Crystal record: Hf4AuS8 (F-43m)

The starting structure is a guess, made by putting other elements into a structure that a learned potential had relaxed, and scaling its cell.

How was it computed?
Our DFT code relaxed the cell in PBEsol, with our DFT code's soft PAW datasets, plane waves to 420 eV, Gaussian smearing of 0.1 eV. A copy was also relaxed with the machine-learned potential PET-OMat-S.

Computing times, on virtual CPUs of a shared AMD EPYC server
Method | k-points | One run
PBEsol (our DFT code) | 5×5×5 | 30 s on 1 CPU
r2SCAN (VASP) | 5×5×5 | not given
MS-PBEl (VASP) | 5×5×5 | not given
HSE06 (our DFT code) | 5×5×5 | 69 s on 8 CPUs
PET-OMat-S | n/a | under 1 s on 1 CPU
One run is the wall time to compute the 13-atom cell from scratch, at fixed geometry with those k-points, plus any analysis of its bands, orbitals and charges, which differs between methods.

The formation energy's elemental references include the S8 molecule. The density of states is a broadened average over interpolated bands, and can be 20% or more from the value at the Fermi level itself.

Where are the atoms?
Cubic, F-43m (No. 216), with a = 10.387 Å
S 16e (0.1331, 0.1331, 0.1331), 16e (0.1217, 0.1217, 0.6217)
Hf 16e (0.1217, 0.1217, 0.3783)
Au 4a (0, 0, 0)

What is known of its stability?
At 0 K, PBEsol finds no imaginary vibration at the zone centre.

What does the calculation predict?
Property | PBEsol | PET-OMat-S
Formation energy (eV/atom) | −1.407 | −1.384
Volume per atom (Å³) | 21.55 | 22.49
Bulk modulus (GPa) | 71 | 66
Density of states within 0.4 eV of E_F (states/eV per atom) | 0.29 | n/a
Shear modulus (GPa) | 25 | 22
Debye temperature from elasticity (K) | 227 | 217
Highest phonon at Γ (cm⁻¹) | 397 | 379

It has no band gap in PBEsol, and the states at the Fermi level are mainly Hf d. It has none in HSE06 either.